Relaxed structures from a DFT study of gaseous GaMe3(PMe3); name: trimethyl(trimethylphosphine)gallium

They can include metastable forms and fragments. An ion may have rearranged or come apart. Learned potentials proposed many of the starting structures.

The neutral form of GaMe3(PMe3) (6 C, 1 Ga, 18 H and 1 P atoms, singlet), relaxed in ωB97X-D3(BJ):
26
pbc="F F F"
Ga 1.323 0.343 0.431
C 2.377 -0.991 -0.623
H 2.198 -0.901 -1.709
H 2.146 -2.03 -0.33
H 3.459 -0.846 -0.466
C 1.136 0.014 2.394
H 0.403 0.694 2.862
H 2.098 0.176 2.91
H 0.825 -1.021 2.617
C 1.393 2.247 -0.176
H 2.344 2.717 0.125
H 0.584 2.856 0.265
H 1.322 2.338 -1.273
C -1.347 -2.005 -0.135
P -0.938 -0.243 -0.305
C -2.263 0.612 0.597
C -1.275 0.128 -2.051
H -2.371 -2.227 -0.472
H -0.631 -2.594 -0.727
H -1.237 -2.297 0.919
H -2.129 1.698 0.484
H -3.262 0.327 0.235
H -2.178 0.37 1.667
H -0.553 -0.416 -2.677
H -2.298 -0.153 -2.344
H -1.128 1.205 -2.22

The cation of GaMe3(PMe3) (6 C, 1 Ga, 18 H and 1 P atoms, charge +1, doublet), relaxed in ωB97X-D3(BJ):
26
pbc="F F F"
Ga 1.197 -0.103 0.532
C 2.469 -0.879 -0.73
H 2.243 -0.608 -1.772
H 2.435 -1.978 -0.651
H 3.498 -0.562 -0.501
C 1.167 0.206 2.459
H 0.428 0.969 2.746
H 2.155 0.519 2.826
H 0.901 -0.732 2.974
C 1.444 2.231 -0.159
H 2.434 2.348 0.294
H 0.586 2.659 0.369
H 1.388 2.096 -1.243
C -1.533 -2.094 -0.191
P -1.042 -0.357 -0.305
C -2.272 0.584 0.626
C -1.23 0.108 -2.041
H -2.558 -2.228 -0.568
H -0.847 -2.713 -0.786
H -1.491 -2.426 0.857
H -2.062 1.66 0.546
H -3.283 0.388 0.239
H -2.229 0.296 1.687
H -0.519 -0.463 -2.655
H -2.253 -0.102 -2.386
H -1.025 1.181 -2.168

The neutral form of GaMe2(PMe3) (5 C, 1 Ga, 15 H and 1 P atoms, doublet), relaxed in ωB97X-D3(BJ):
22
pbc="F F F"
Ga -1.215 -0.403 1.246
C -0.035 -1.719 2.198
H 0.937 -1.263 2.453
H -0.502 -2.046 3.141
H 0.157 -2.624 1.598
C -1.308 1.461 1.986
H -1.915 1.484 2.904
H -0.301 1.83 2.249
H -1.759 2.174 1.277
C 0.32 -1.538 -1.764
P 0.057 -0.03 -0.788
C 1.735 0.654 -0.595
C -0.744 1.123 -1.94
H -0.656 -1.977 -2.017
H 0.873 -2.267 -1.153
H 0.883 -1.334 -2.688
H 1.668 1.622 -0.077
H 2.328 -0.028 0.032
H 2.24 0.792 -1.563
H -1.741 0.738 -2.198
H -0.872 2.095 -1.442
H -0.153 1.258 -2.859

The cation of GaMe2(PMe3) (5 C, 1 Ga, 15 H and 1 P atoms, charge +1, singlet), relaxed in ωB97X-D3(BJ):
22
pbc="F F F"
Ga -0.295 -0.013 1.54
C 0.256 -1.701 2.321
H 1.318 -1.897 2.102
H 0.117 -1.712 3.411
H -0.327 -2.528 1.886
C -1.072 1.676 2.092
H -1.23 1.718 3.179
H -0.418 2.514 1.8
H -2.043 1.827 1.592
C 0.065 -1.656 -1.559
P 0.132 -0.005 -0.832
C 1.787 0.644 -1.166
C -1.027 1.036 -1.745
H -0.942 -2.08 -1.436
H 0.788 -2.312 -1.052
H 0.308 -1.611 -2.632
H 1.871 1.673 -0.785
H 2.544 0.018 -0.672
H 1.977 0.647 -2.25
H -2.051 0.652 -1.625
H -0.988 2.063 -1.355
H -0.77 1.045 -2.815

The anion of GaMe2(PMe3) (5 C, 1 Ga, 15 H and 1 P atoms, charge -1, singlet), relaxed in ωB97X-D3(BJ):
22
pbc="F F F"
Ga -1.531 -0.508 1.349
C 0.127 -1.546 2.145
H 1.048 -0.933 2.226
H -0.134 -1.877 3.168
H 0.369 -2.464 1.573
C -1.037 1.444 1.984
H -1.499 1.613 2.975
H 0.053 1.617 2.098
H -1.444 2.224 1.311
C 0.171 -1.573 -1.736
P -0.131 -0.087 -0.711
C 1.572 0.594 -0.586
C -0.868 1.062 -1.931
H -0.801 -2.023 -1.99
H 0.729 -2.305 -1.131
H 0.735 -1.352 -2.658
H 1.52 1.569 -0.078
H 2.17 -0.079 0.046
H 2.068 0.715 -1.565
H -1.87 0.692 -2.194
H -0.99 2.046 -1.452
H -0.256 1.17 -2.843
